Relaxed surfaces of Mg2VB5 (Cmcm)

Miller indices refer to the conventional cell with roughly a = 3.4 Å, b = 29.0 Å, c = 3.0 Å. A slab's termination, or an adsorbate's site, needn't be the most stable one. Unless it was free, the lattice is the bulk crystal's, which may come from another functional.

A (130) slab (40 B, 16 Mg and 8 V atoms), relaxed in r2SCAN:
64
Lattice="3.0336 0 0 0 15.4456 0 0 0 27.1682" pbc="T T F"
Mg 0.758 0.883 7.498
B 2.275 5.055 7.572
B 0.758 10.752 7.748
B 0.758 4.733 7.751
B 2.275 11.437 8.018
B 0.758 3.036 8.466
Mg 2.275 13.741 8.529
B 2.275 2.264 8.746
V 2.275 9.518 8.682
Mg 0.758 6.981 8.95
B 2.275 0.552 9.396
V 0.758 11.564 9.727
B 0.758 15.197 9.735
Mg 2.275 4.446 9.911
B 0.758 9.346 10.288
B 2.275 8.365 10.473
B 0.758 13.584 10.479
Mg 0.758 1.981 10.727
B 2.275 6.689 10.944
B 2.275 12.709 10.899
B 0.758 5.866 11.196
V 2.275 10.468 11.607
Mg 2.275 14.959 11.686
B 0.758 4.181 11.779
B 2.275 3.361 12.087
Mg 0.758 8.051 12.333
V 0.758 12.581 12.576
B 2.275 1.695 12.678
B 0.758 0.869 12.962
Mg 2.275 5.552 13.149
B 0.758 10.374 13.314
B 0.758 14.635 13.541
B 2.275 9.45 13.627
B 2.275 13.711 13.854
Mg 0.758 3.087 14.019
B 2.275 7.77 14.206
B 0.758 6.945 14.49
V 2.275 11.504 14.592
Mg 2.275 0.588 14.835
B 0.758 5.278 15.081
B 2.275 4.458 15.389
Mg 0.758 9.126 15.482
V 0.758 13.617 15.561
B 2.275 2.773 15.972
B 0.758 1.95 16.224
B 0.758 11.376 16.269
Mg 2.275 6.658 16.441
B 0.758 0.275 16.695
B 2.275 10.501 16.689
B 2.275 14.739 16.88
Mg 0.758 4.193 17.257
B 2.275 8.888 17.433
V 2.275 12.521 17.441
B 0.758 8.087 17.772
Mg 2.275 1.658 18.218
B 0.758 6.375 18.422
V 0.758 14.567 18.486
Mg 0.758 10.344 18.639
B 2.275 5.603 18.702
B 0.758 12.648 19.151
B 2.275 3.907 19.418
B 2.275 13.333 19.421
B 0.758 3.585 19.596
Mg 2.275 7.756 19.671

A (130) slab (40 B, 16 Mg and 8 V atoms), relaxed in r2SCAN with the first 24 atoms held:
64
Lattice="3.0336 0 0 0 15.4456 0 0 0 26.9412" pbc="T T F"
V 0.758 10.408 11.229
B 2.275 14.946 11.439
B 0.758 14.121 11.721
Mg 2.275 3.416 11.86
B 0.758 8.254 11.967
B 2.275 7.326 12.284
B 0.758 12.44 12.296
B 2.275 11.512 12.614
Mg 0.758 0.903 12.72
B 2.275 5.644 12.86
B 0.758 4.82 13.142
V 2.275 9.358 13.351
Mg 2.275 13.809 13.59
B 0.758 3.113 13.726
B 2.275 2.287 14.009
Mg 0.758 7.037 14.146
V 0.758 11.488 14.384
B 2.275 0.58 14.593
B 0.758 15.201 14.876
Mg 2.275 4.496 15.015
B 0.758 9.333 15.122
B 2.275 8.405 15.439
B 0.758 13.52 15.451
B 2.275 12.592 15.769
B 0.758 0.328 7.156
Mg 2.275 11.494 7.205
B 2.275 0.029 7.347
Mg 0.758 5.161 7.714
B 2.275 13.747 8.092
B 0.758 13.005 8.391
V 0.758 9.347 8.456
Mg 2.275 2.247 8.556
B 0.758 7.229 9.105
B 0.758 11.368 9.139
B 2.275 6.382 9.168
B 2.275 4.536 9.506
B 2.275 10.498 9.55
Mg 0.758 15.194 9.52
B 0.758 3.724 9.768
V 2.275 8.34 10.293
B 0.758 2.009 10.434
Mg 2.275 12.755 10.413
B 2.275 1.206 10.775
Mg 0.758 5.9 11.01
Mg 0.758 2.001 15.979
B 2.275 6.709 16.073
B 0.758 5.904 16.422
V 2.275 10.411 16.409
Mg 2.275 14.964 16.734
B 0.758 4.222 17.074
Mg 0.758 8.12 17.271
B 2.275 3.388 17.368
V 0.758 12.503 17.445
B 2.275 1.615 17.985
B 0.758 10.352 18.131
B 0.758 0.793 18.244
Mg 2.275 5.678 18.364
B 2.275 9.529 18.528
B 2.275 13.64 18.585
B 0.758 14.454 18.553
Mg 0.758 2.97 19.221
V 2.275 11.534 19.176
B 2.275 8.003 19.477
B 0.758 7.688 19.696

A (110) slab (40 B, 16 Mg and 8 V atoms), relaxed in r2SCAN:
64
Lattice="3.0336 0 0 0 14.7081 0 0 0 27.5116" pbc="T T F"
Mg 0.758 13.415 7.074
Mg 2.275 10.505 7.447
B 2.275 3.383 8.243
B 0.758 2.435 8.329
B 2.275 5.169 8.371
V 0.758 8.15 8.355
B 0.758 0.687 8.484
B 0.758 5.97 8.554
B 2.275 14.473 8.55
B 2.275 12.634 8.782
B 0.758 11.769 8.95
B 0.758 10.02 9.369
B 2.275 9.087 9.635
V 2.275 6.81 9.916
Mg 0.758 4.278 10.04
Mg 2.275 1.693 10.117
Mg 0.758 13.775 10.42
Mg 2.275 11.149 10.845
V 0.758 8.653 11.303
B 0.758 6.366 11.594
B 2.275 5.394 11.689
B 0.758 2.761 11.835
B 2.275 3.638 11.787
B 0.758 1.009 11.967
B 2.275 0.135 12.054
B 2.275 13.083 12.256
B 0.758 12.217 12.374
B 0.758 10.449 12.618
B 2.275 9.482 12.774
V 2.275 7.183 13.073
Mg 0.758 4.684 13.375
Mg 2.275 2.05 13.634
Mg 0.758 14.17 13.878
Mg 2.275 11.537 14.137
V 0.758 9.037 14.438
B 0.758 6.738 14.738
B 2.275 5.771 14.894
B 2.275 4.003 15.138
B 0.758 3.137 15.256
B 2.275 0.503 15.544
B 0.758 1.377 15.457
B 0.758 12.582 15.725
B 2.275 13.459 15.676
B 0.758 10.826 15.823
B 2.275 9.854 15.918
V 2.275 7.567 16.208
Mg 0.758 5.071 16.666
Mg 2.275 2.445 17.092
Mg 0.758 14.527 17.394
Mg 2.275 11.942 17.471
V 0.758 9.41 17.595
B 0.758 7.133 17.877
B 2.275 6.2 18.143
B 2.275 4.451 18.562
B 0.758 3.586 18.729
B 2.275 0.825 19.028
B 0.758 1.747 18.961
B 2.275 10.251 18.958
B 0.758 11.051 19.141
V 2.275 8.07 19.156
B 2.275 13.785 19.183
B 0.758 12.837 19.269
Mg 0.758 5.715 20.065
Mg 2.275 2.805 20.438

A (170) slab (40 B, 16 Mg and 8 V atoms), relaxed in r2SCAN:
64
Lattice="3.0336 0 0 0 18.7021 0 0 0 26.6969" pbc="T T F"
Mg 2.275 4.955 8.108
B 2.275 7.275 8.174
B 0.758 1.918 8.333
B 2.275 2.65 8.324
B 0.758 6.747 8.524
Mg 0.758 9.131 8.609
B 0.758 11.459 9.079
B 2.275 10.985 9.319
V 2.275 1.109 9.647
Mg 2.275 13.362 9.726
V 0.758 3.388 9.928
B 0.758 5.511 9.948
B 2.275 15.707 10.107
B 0.758 15.169 10.361
B 2.275 4.874 10.629
Mg 2.275 7.251 10.579
B 2.275 9.627 10.65
Mg 0.758 17.59 10.723
B 0.758 1.506 11.217
B 0.758 9.023 11.185
Mg 0.758 11.429 11.518
B 0.758 13.818 11.657
B 2.275 0.705 11.77
V 2.275 3.023 12.044
V 0.758 5.37 12.212
B 2.275 13.212 12.221
B 0.758 7.636 12.38
Mg 2.275 15.595 12.56
B 2.275 18 12.778
B 2.275 6.895 13.009
Mg 2.275 9.38 13.101
B 0.758 17.322 13.296
B 2.275 11.813 13.401
Mg 0.758 1.053 13.596
B 0.758 3.538 13.687
B 0.758 11.135 13.919
Mg 0.758 13.54 14.137
B 2.275 2.796 14.317
V 2.275 5.063 14.485
B 0.758 15.923 14.476
V 0.758 7.41 14.653
B 0.758 9.728 14.927
B 2.275 15.317 15.04
Mg 2.275 17.706 15.179
B 2.275 1.409 15.511
B 2.275 8.927 15.48
B 0.758 0.806 16.047
Mg 2.275 11.545 15.973
Mg 0.758 3.182 16.118
B 0.758 5.559 16.068
B 2.275 13.966 16.336
B 0.758 13.428 16.59
B 2.275 4.921 16.749
V 2.275 7.045 16.768
V 0.758 9.324 17.05
Mg 0.758 15.773 16.971
B 0.758 18.15 17.378
B 2.275 17.676 17.618
Mg 2.275 1.302 18.088
B 2.275 3.686 18.172
B 0.758 7.782 18.373
B 2.275 8.514 18.364
B 0.758 3.158 18.523
Mg 0.758 5.478 18.588

A (151) slab (50 B, 20 Mg and 10 V atoms), relaxed in r2SCAN:
80
Lattice="4.5081 0 0 -1.6587 15.6531 0 0 0 23.9693" pbc="T T F"
B 3.428 0.08 7.376
B 0.66 12.797 7.375
Mg 1.228 0.87 7.462
B -0.38 9.853 7.53
Mg 2.982 13.604 7.491
B 0.104 3.048 7.568
Mg 1.956 10.647 7.67
B 0.782 14.421 7.714
B 3.449 6.792 7.79
Mg 1.117 7.61 7.806
B -0.243 11.477 7.766
B 3.581 1.654 7.868
V 2.419 3.473 7.856
B 3.322 8.509 7.983
V 0.126 5.011 8.348
B 2.445 5.574 8.436
B -0.18 14.769 9.297
B 2.578 2.056 9.448
B -1.231 11.879 9.403
B 2.286 8.982 9.55
V 0.379 2.627 9.677
Mg 2.126 15.606 9.716
B 1.385 6.092 9.8
Mg 1.069 12.684 9.774
Mg 0.068 9.787 9.929
B 1.549 0.737 10.023
B -1.158 13.518 9.998
Mg 3.609 6.922 10.14
B 2.33 10.626 10.135
V 2.592 4.188 10.272
B 1.367 7.751 10.36
B 0.353 4.764 10.525
B 0.553 1.22 11.43
B 2.348 13.919 11.43
B 1.344 11.038 11.587
V 2.815 1.825 11.658
B 0.35 8.165 11.759
Mg 0.103 14.747 11.765
B 3.852 5.279 11.89
Mg -0.906 11.852 11.896
Mg 2.608 8.999 12.074
B 2.358 15.572 12.079
Mg 1.599 6.105 12.204
B 1.351 12.687 12.21
V 0.546 3.373 12.311
B 0.357 9.813 12.382
B 2.807 3.978 12.539
B -0.646 6.933 12.539
B 3.007 0.434 13.444
B 0.335 13.1 13.61
V 0.768 1.01 13.697
B -0.629 10.225 13.834
Mg 2.6 13.929 13.829
B 1.811 4.461 13.946
B 2.859 7.333 13.971
Mg 1.634 11.064 14.041
Mg 0.632 8.168 14.195
B 0.316 14.759 14.169
V 2.982 2.571 14.292
Mg -0.425 5.246 14.253
B -0.584 11.87 14.419
B 0.782 3.142 14.521
B 2.932 8.972 14.566
B 1.882 6.082 14.672
B -0.744 15.278 15.533
V 3.234 0.187 15.622
B 2.887 12.342 15.987
V 0.941 1.725 16.113
B -0.221 3.544 16.101
B 1.945 9.375 16.203
Mg 0.584 13.242 16.163
B 2.76 14.059 16.18
B 0.92 6.43 16.255
Mg -0.255 10.204 16.3
B 3.256 2.15 16.401
B 2.082 10.999 16.44
Mg 2.132 4.328 16.508
Mg 3.228 7.247 16.479
B -0.068 5.118 16.593
B 1.042 8.054 16.595

A (150) slab (40 B, 16 Mg and 8 V atoms), relaxed in r2SCAN with the first 23 atoms held:
64
Lattice="3.0336 0 0 0 16.824 0 0 0 25.896" pbc="T T F"
B 2.275 8.709 10.933
B 2.275 14.987 11.191
Mg 2.275 4.776 11.257
Mg 2.275 11.068 11.507
B 2.275 7.142 11.827
V 2.275 0.359 11.857
B 2.275 13.444 12.071
B 0.758 6.385 12.259
V 0.758 2.645 12.473
B 0.758 12.687 12.503
Mg 0.758 8.761 12.823
B 0.758 4.842 13.139
Mg 0.758 15.053 13.073
B 0.758 11.12 13.397
B 0.758 0.668 13.601
B 2.275 3.99 13.626
B 2.275 10.361 13.83
B 2.275 16.64 14.087
Mg 2.275 6.429 14.154
Mg 2.275 12.72 14.403
B 2.275 8.794 14.724
V 2.275 2.012 14.754
B 2.275 15.096 14.967
Mg 0.758 12.071 7.072
B 0.758 7.205 7.492
B 2.275 6.942 7.729
B 0.758 16.547 7.964
B 2.275 0.548 8.134
B 0.758 14.418 8.097
B 2.275 13.556 8.252
Mg 2.275 3.026 8.386
Mg 2.275 9.33 8.526
B 2.275 5.377 8.759
B 2.275 11.787 8.971
B 0.758 4.697 9.198
V 2.275 15.566 9.151
B 0.758 11.027 9.387
V 0.758 1.039 9.77
Mg 0.758 7.045 9.913
B 0.758 3.2 10.23
Mg 0.758 13.35 10.208
B 0.758 9.438 10.409
B 2.275 2.414 10.797
B 0.758 15.855 10.832
B 0.758 8.055 15.188
V 0.758 4.222 15.279
B 0.758 14.379 15.467
Mg 0.758 10.441 15.742
Mg 0.758 16.719 15.926
B 0.758 6.481 16.008
B 0.758 2.258 16.449
B 2.275 5.592 16.355
B 0.758 12.847 16.447
B 2.275 12.169 16.897
B 2.275 1.466 16.966
V 2.275 3.628 17.344
Mg 2.275 8.099 17.272
Mg 2.275 14.558 17.454
V 0.758 5.503 17.923
B 2.275 10.525 17.915
B 2.275 0.139 18.134
B 0.758 9.958 18.083
B 0.758 16.612 18.37
Mg 0.758 12.206 18.867

A (131) slab (50 B, 20 Mg and 10 V atoms), relaxed in r2SCAN:
80
Lattice="4.5081 0 0 0.808 14.9959 0 0 0 25.4061" pbc="T T F"
Mg 1.59 12.74 7.245
B 3.793 11.948 7.286
B 3.78 13.467 7.599
Mg 0.688 9.823 7.793
B 3.022 8.969 7.963
B 2.902 10.684 7.964
B 4.213 5.278 8.259
B 3.015 2.32 8.526
Mg 0.835 3.103 8.484
V 2.006 5.734 8.48
B 3.197 3.946 8.742
B 2.851 14.348 8.724
V 4.215 7.326 8.778
B 2.014 7.88 8.792
Mg 4.294 0.203 8.874
B 2.053 1.097 9.115
B 1.876 11.428 9.362
Mg 4.14 12.282 9.62
B 1.877 13.17 9.695
B 0.953 8.625 10.042
B 2.176 4.58 10.273
Mg 3.176 9.501 10.254
V 4.476 5.172 10.414
B 0.926 10.343 10.362
B 1.087 1.668 10.533
Mg 3.378 2.521 10.841
V 2.176 6.798 10.798
B 1.128 3.363 11.035
B 4.437 7.406 10.962
B 0.886 13.798 11.037
Mg 3.146 14.642 11.243
B 0.09 0.526 11.428
B 4.423 10.954 11.68
Mg 2.16 11.834 11.869
B 4.409 12.686 12.04
B 3.416 8.121 12.224
B 4.64 4.047 12.353
Mg 1.164 8.992 12.424
V 2.388 4.67 12.482
B 3.421 9.85 12.633
B 3.596 1.117 12.773
V 4.63 6.297 12.924
Mg 1.345 1.974 12.982
B 2.377 6.92 13.053
B 3.602 2.845 13.183
B 3.416 13.276 13.366
Mg 1.157 14.128 13.537
B 2.595 0.012 13.726
B 2.419 10.44 13.978
Mg 4.679 11.32 14.164
B 2.581 3.56 14.444
B 1.381 7.604 14.371
B 2.432 12.165 14.369
V 0.333 4.169 14.608
Mg 3.639 8.446 14.566
B 1.422 9.298 14.873
B 1.583 0.624 15.044
V 2.541 5.795 14.992
B 4.841 6.386 15.133
Mg 3.842 1.466 15.152
B 1.556 2.342 15.364
B 1.441 12.793 15.711
Mg 3.686 13.681 15.786
B 1.441 14.534 16.044
B 4.965 9.869 16.291
Mg 2.723 10.763 16.532
B 0.496 3.086 16.614
V 2.802 3.64 16.629
B 3.82 7.021 16.664
B 4.974 11.615 16.682
V 0.503 5.232 16.926
Mg 1.675 7.864 16.922
B 4.002 8.646 16.88
B 2.804 5.689 17.147
B 4.116 0.283 17.442
B 3.995 1.998 17.443
Mg 1.821 1.144 17.613
B 4.045 12.496 17.807
B 4.032 14.014 18.12
Mg 1.727 13.222 18.161

A (111) slab (50 B, 20 Mg and 10 V atoms), relaxed in r2SCAN:
80
Lattice="4.5081 0 0 -1.2334 14.6563 0 0 0 25.3768" pbc="T T F"
Mg 0.675 10.194 7.218
Mg 1.792 1.142 7.506
B 3.058 9.452 7.453
B 2.752 11.014 7.489
B 3.973 0.359 7.654
B 3.998 1.898 7.781
B -0.298 5.833 8.331
B 1.825 12.09 8.363
Mg -0.435 12.996 8.431
V 2.046 6.308 8.461
V -0.264 7.904 8.535
B 1.993 8.461 8.466
B 1.813 13.854 8.478
B 3.102 2.879 8.838
Mg 0.859 3.727 8.854
B 3.189 4.619 9.068
B 0.954 9.411 9.587
B 0.897 11.159 9.603
Mg 3.181 10.279 9.679
B 2.078 0.062 9.757
Mg 4.346 0.928 9.928
B 2.09 1.831 9.909
B 2.198 5.44 10.412
V -0.036 6.054 10.474
V 2.171 7.731 10.593
B -0.057 8.362 10.664
B -0.108 11.987 10.773
Mg 2.13 12.878 10.847
B -0.136 13.746 10.87
B 1.116 2.616 11.162
Mg 3.381 3.487 11.248
B 1.138 4.371 11.368
B 3.425 9.253 11.827
Mg 1.154 10.145 11.868
B 3.409 11.025 11.921
B -1.122 14.534 12.134
Mg 2.363 0.747 12.195
B 0.11 1.648 12.259
B 0.128 5.253 12.564
V 2.399 5.89 12.598
V 0.111 7.564 12.779
B 2.381 8.2 12.813
B 2.4 11.806 13.118
Mg 0.147 12.706 13.182
B 2.398 13.576 13.243
B 3.608 2.429 13.456
Mg 1.356 3.308 13.509
B 3.592 4.201 13.55
B 1.372 9.083 14.009
Mg 3.637 9.967 14.129
B 1.394 10.838 14.215
Mg 0.379 0.576 14.53
B 1.412 14.364 14.507
B 2.617 1.466 14.604
B 2.567 5.092 14.712
V 0.338 5.723 14.784
V 2.546 7.399 14.903
B 0.311 8.014 14.965
Mg 2.671 12.526 15.449
B 0.419 11.623 15.468
B 0.431 13.391 15.62
Mg 3.837 3.175 15.698
B 1.612 2.295 15.774
B 1.556 4.043 15.79
B -0.68 8.835 16.309
Mg 1.65 9.727 16.523
B -0.593 10.575 16.539
V 2.774 5.55 16.842
Mg 2.944 0.458 16.945
B 0.517 4.993 16.91
V 0.463 7.146 16.916
B -0.537 14.256 16.898
B 0.684 1.363 17.013
B 2.808 7.62 17.046
B 3.019 11.556 17.596
B 3.045 13.095 17.722
B 4.265 2.44 17.887
B 3.96 4.002 17.924
Mg 0.718 12.312 17.871
Mg 1.834 3.26 18.159

A (101) slab (100 B, 40 Mg and 20 V atoms), relaxed in r2SCAN:
160
Lattice="4.5081 0 0 0 29.2265 0 0 0 24.6579" pbc="T T F"
Mg 1.906 15.894 7.016
Mg 4.16 27.946 7.016
Mg 4.066 4.324 7.208
Mg 1.812 10.289 7.208
B 4.233 15.127 7.23
B 4.208 16.671 7.227
B 1.954 27.169 7.227
B 1.979 28.713 7.23
B 1.985 3.489 7.403
B 4.239 11.125 7.403
B 3.981 20.64 7.425
B 1.727 23.2 7.425
B 1.686 5.047 7.505
B 3.94 9.566 7.505
V 1.659 21.133 7.527
V 3.913 22.707 7.527
Mg 2.83 18.594 8.132
Mg 0.576 25.246 8.132
B 2.912 0.569 8.153
Mg 0.655 1.426 8.171
B 2.906 2.338 8.188
B 0.652 12.276 8.188
Mg 2.909 13.188 8.171
B 0.658 14.045 8.153
B 0.585 17.75 8.192
B 2.839 26.089 8.192
B 0.491 19.5 8.275
B 2.745 24.34 8.275
B 2.748 5.952 8.608
B 0.494 8.661 8.608
V 0.499 6.487 8.723
V 2.753 8.126 8.723
B 1.605 16.799 9.348
B 3.859 27.041 9.348
B 1.621 15.019 9.351
Mg 3.858 15.899 9.448
Mg 1.604 27.941 9.448
B 3.875 28.821 9.351
B 3.839 3.155 9.498
B 1.585 11.459 9.498
B 1.482 20.444 9.54
V 3.738 21.078 9.55
V 1.484 22.762 9.55
B 3.736 23.396 9.54
Mg 1.558 4.024 9.649
B 3.791 4.903 9.631
B 1.537 9.71 9.631
Mg 3.812 10.589 9.649
B 0.349 0.465 10.545
B 2.604 14.148 10.545
B 2.572 17.693 10.528
Mg 0.303 18.57 10.544
Mg 2.557 25.269 10.544
B 0.318 26.146 10.528
Mg 2.596 1.333 10.594
B 0.329 2.229 10.597
B 2.583 12.385 10.597
Mg 0.342 13.28 10.594
B 2.539 19.462 10.59
B 0.285 24.378 10.59
B 0.294 5.846 10.799
V 2.545 6.462 10.796
V 0.291 8.151 10.796
B 2.548 8.767 10.799
B 3.585 15.043 11.736
Mg 1.332 15.915 11.72
B 3.584 16.819 11.706
B 3.558 20.439 11.699
V 1.299 21.076 11.688
V 3.553 22.763 11.688
B 1.304 23.401 11.699
B 1.33 27.021 11.706
Mg 3.586 27.924 11.72
B 1.331 28.797 11.736
B 1.324 3.084 11.824
Mg 3.584 3.964 11.845
Mg 1.33 10.649 11.845
B 3.578 11.529 11.824
B 1.323 4.858 11.877
B 3.577 9.756 11.877
B 0.079 17.698 12.834
Mg 2.327 18.577 12.813
B 0.08 19.471 12.781
B 2.334 24.369 12.781
Mg 0.073 25.262 12.813
B 2.333 26.142 12.834
B 2.326 0.429 12.922
Mg 0.071 1.302 12.938
Mg 2.325 13.311 12.938
B 0.072 14.184 12.922
B 2.328 2.205 12.952
B 2.353 5.825 12.958
V 0.104 6.463 12.97
V 2.358 8.15 12.97
B 0.099 8.788 12.958
B 0.074 12.408 12.952
B 1.109 20.459 13.859
V 3.366 21.075 13.862
V 1.112 22.765 13.862
B 3.363 23.38 13.859
B 3.339 3.08 14.13
Mg 1.101 3.957 14.114
B 3.373 4.849 14.068
B 1.119 9.764 14.068
Mg 3.355 10.656 14.114
B 1.085 11.533 14.13
B 1.054 15.079 14.113
Mg 3.315 15.946 14.064
B 1.074 16.842 14.061
B 3.328 26.998 14.061
Mg 1.061 27.894 14.064
B 3.308 28.761 14.113
Mg 4.353 18.638 15.009
B 2.12 19.516 15.027
B 4.374 24.323 15.027
Mg 2.099 25.202 15.009
B 4.43 5.831 15.118
V 2.173 6.465 15.108
V 4.427 8.148 15.108
B 2.176 8.782 15.118
Mg 2.053 1.285 15.21
Mg 4.307 13.328 15.21
B 2.072 17.768 15.16
B 4.326 26.072 15.16
B 4.29 0.405 15.307
B 4.307 2.186 15.31
B 2.053 12.427 15.31
B 2.036 14.208 15.307
V 0.904 21.1 15.935
V 3.158 22.74 15.935
B 3.164 20.566 16.05
B 0.91 23.274 16.05
B 0.912 4.887 16.382
B 3.167 9.726 16.382
B 0.819 3.137 16.466
Mg 3.081 3.981 16.526
Mg 0.827 10.633 16.526
B 3.073 11.476 16.466
B 2.999 15.182 16.505
Mg 0.749 16.039 16.487
B 3.006 16.951 16.47
B 0.752 26.889 16.47
Mg 3.003 27.801 16.487
B 0.745 28.658 16.505
V 4.253 6.52 17.131
V 1.999 8.093 17.131
B 1.93 6.027 17.233
B 4.184 8.587 17.233
B 4.225 19.66 17.153
B 1.971 24.179 17.153
B 3.927 18.102 17.255
B 1.673 25.738 17.255
B 1.679 0.514 17.428
B 1.704 2.057 17.431
B 3.958 12.556 17.431
B 3.933 14.1 17.428
Mg 1.846 18.938 17.45
Mg 4.1 24.902 17.45
Mg 4.005 1.281 17.642
Mg 1.751 13.333 17.642

A (130) slab (30 B, 12 Mg and 6 V atoms), relaxed in RPBE:
48
Lattice="3.0615 0 0 0 15.5916 0 0 0 24.1315" pbc="T T F"
Mg 0.765 0.926 7.52
B 2.296 5.093 7.596
B 0.765 10.859 7.705
B 0.765 4.791 7.796
B 2.296 11.549 7.963
B 0.765 3.094 8.526
Mg 2.296 13.908 8.49
V 2.296 9.614 8.647
B 2.296 2.316 8.812
Mg 0.765 7.066 8.982
B 2.296 0.599 9.453
V 0.765 11.688 9.697
B 0.765 15.376 9.773
Mg 2.296 4.504 9.993
B 0.765 9.424 10.27
B 2.296 8.45 10.493
B 0.765 13.737 10.477
Mg 0.765 2.027 10.831
B 2.296 12.846 10.87
B 2.296 6.766 11.015
B 0.765 5.939 11.287
V 2.296 10.571 11.565
Mg 2.296 15.144 11.737
B 0.765 4.252 11.903
B 2.296 3.432 12.229
Mg 0.765 8.132 12.394
V 0.765 12.705 12.566
B 2.296 1.744 12.844
B 0.765 0.918 13.116
Mg 2.296 5.657 13.3
B 0.765 10.429 13.261
B 0.765 14.825 13.639
B 2.296 9.538 13.655
B 2.296 13.851 13.862
Mg 0.765 3.18 14.139
B 2.296 7.9 14.359
V 2.296 11.587 14.434
B 0.765 7.085 14.679
Mg 2.296 0.618 15.149
B 0.765 5.368 15.319
V 0.765 13.661 15.484
B 2.296 4.59 15.606
Mg 0.765 9.368 15.642
B 0.765 11.726 16.168
B 2.296 2.893 16.335
B 2.296 12.416 16.427
B 0.765 2.59 16.536
Mg 2.296 6.757 16.612

A (130) slab with Cl added as an adsorbate (60 B, 1 Cl, 24 Mg and 12 V atoms), relaxed in RPBE with the first 48 atoms held:
97
Lattice="6.1229 0 0 0 15.5916 0 0 0 24.1315" pbc="T T F"
Mg 0.765 0.926 6.27
Mg 3.827 0.926 6.27
B 2.296 5.093 6.346
B 5.358 5.093 6.346
B 0.765 4.791 6.546
B 3.827 4.791 6.546
B 0.765 10.859 6.455
B 3.827 10.859 6.455
B 2.296 11.549 6.713
B 5.358 11.549 6.713
Mg 2.296 13.908 7.24
Mg 5.358 13.908 7.24
B 0.765 3.094 7.276
B 3.827 3.094 7.276
V 2.296 9.614 7.397
V 5.358 9.614 7.397
B 2.296 2.316 7.562
B 5.358 2.316 7.562
Mg 0.765 7.066 7.732
Mg 3.827 7.066 7.732
B 2.296 0.599 8.203
B 5.358 0.599 8.203
V 0.765 11.688 8.447
V 3.827 11.688 8.447
B 0.765 15.376 8.523
B 3.827 15.376 8.523
Mg 2.296 4.504 8.743
Mg 5.358 4.504 8.743
B 0.765 9.424 9.02
B 3.827 9.424 9.02
B 2.296 8.45 9.243
B 5.358 8.45 9.243
B 0.765 13.737 9.227
B 3.827 13.737 9.227
Mg 0.765 2.027 9.581
Mg 3.827 2.027 9.581
B 2.296 12.846 9.62
B 5.358 12.846 9.62
B 2.296 6.766 9.765
B 5.358 6.766 9.765
B 0.765 5.939 10.037
B 3.827 5.939 10.037
V 2.296 10.571 10.315
V 5.358 10.571 10.315
Mg 2.296 15.144 10.487
Mg 5.358 15.144 10.487
B 0.765 4.252 10.653
B 3.827 4.252 10.653
B 2.296 3.431 10.978
B 5.358 3.431 10.978
Mg 0.765 8.129 11.135
Mg 3.827 8.138 11.14
V 0.765 12.706 11.314
V 3.827 12.706 11.314
B 2.296 1.739 11.592
B 5.357 1.739 11.592
B 0.765 0.913 11.864
B 3.827 0.913 11.866
Mg 2.29 5.647 12.047
Mg 5.364 5.647 12.047
B 0.765 10.425 11.995
B 3.827 10.431 12
B 2.293 9.539 12.39
B 5.36 9.539 12.39
B 0.765 14.823 12.385
B 3.827 14.821 12.386
B 2.297 13.857 12.611
B 5.357 13.857 12.611
Mg 0.765 3.158 12.877
Mg 3.827 3.16 12.881
B 2.285 7.903 13.139
B 5.369 7.903 13.139
V 2.285 11.596 13.169
V 5.368 11.596 13.169
B 0.765 7.071 13.407
B 3.827 7.105 13.51
Mg 2.297 0.601 13.894
Mg 5.357 0.601 13.894
B 0.765 5.322 14.038
B 3.827 5.335 14.115
V 3.827 13.644 14.24
V 0.765 13.658 14.236
Mg 0.765 9.399 14.325
Mg 3.827 9.422 14.268
B 2.291 4.546 14.359
B 5.363 4.546 14.359
B 0.765 11.718 14.903
B 3.827 11.704 14.927
B 2.296 2.864 15.087
B 5.358 2.864 15.087
B 2.295 12.408 15.173
B 5.359 12.408 15.173
B 0.765 2.554 15.277
B 3.827 2.556 15.281
Mg 2.258 6.668 15.273
Mg 5.396 6.668 15.273
Cl 0.765 7.897 16.818
